Relaxed surfaces of Re3Se4Cl (P-1)

Miller indices refer to the conventional cell with roughly a = 6.6 Å, b = 6.6 Å, c = 8.8 Å, alpha = 70.2°, beta = 76.7°, gamma = 86.3°. A slab's termination, or an adsorbate's site, needn't be the most stable one. Unless it was free, the lattice is the bulk crystal's, which may come from another functional.

A (001) slab (4 Cl, 12 Re and 16 Se atoms), relaxed in r2SCAN+rVV10:
32
Lattice="6.6113 0 0 0.4329 6.6394 0 0 0 30.5544" pbc="T T F"
Cl 1.024 1.06 7.269
Se 6.314 5.013 8.707
Se 4.908 1.748 9.308
Re 0.447 0.465 9.454
Se 2.964 5.662 9.659
Se 1.729 2.463 10.361
Re 5.325 6.265 10.655
Re 0.913 4.896 10.92
Re 6.119 1.754 11.516
Re 1.708 0.381 11.779
Se 5.302 4.187 12.086
Se 4.067 0.964 12.751
Re 6.589 6.188 12.976
Se 2.124 4.902 13.133
Se 0.726 1.64 13.727
Cl 6.021 5.607 15.181
Cl 4.034 2.852 15.374
Se 2.285 0.18 16.828
Se 1.319 3.557 17.421
Re 3.466 2.271 17.578
Se 5.554 0.856 17.803
Se 4.753 4.272 18.468
Re 1.302 1.439 18.776
Re 3.503 0.066 19.039
Re 2.531 3.563 19.635
Re 4.73 2.194 19.899
Se 1.715 5.996 20.193
Se 0.479 2.797 20.895
Re 2.564 1.355 21.1
Se 4.714 0.072 21.247
Se 3.741 3.446 21.847
Cl 1.986 0.76 23.286
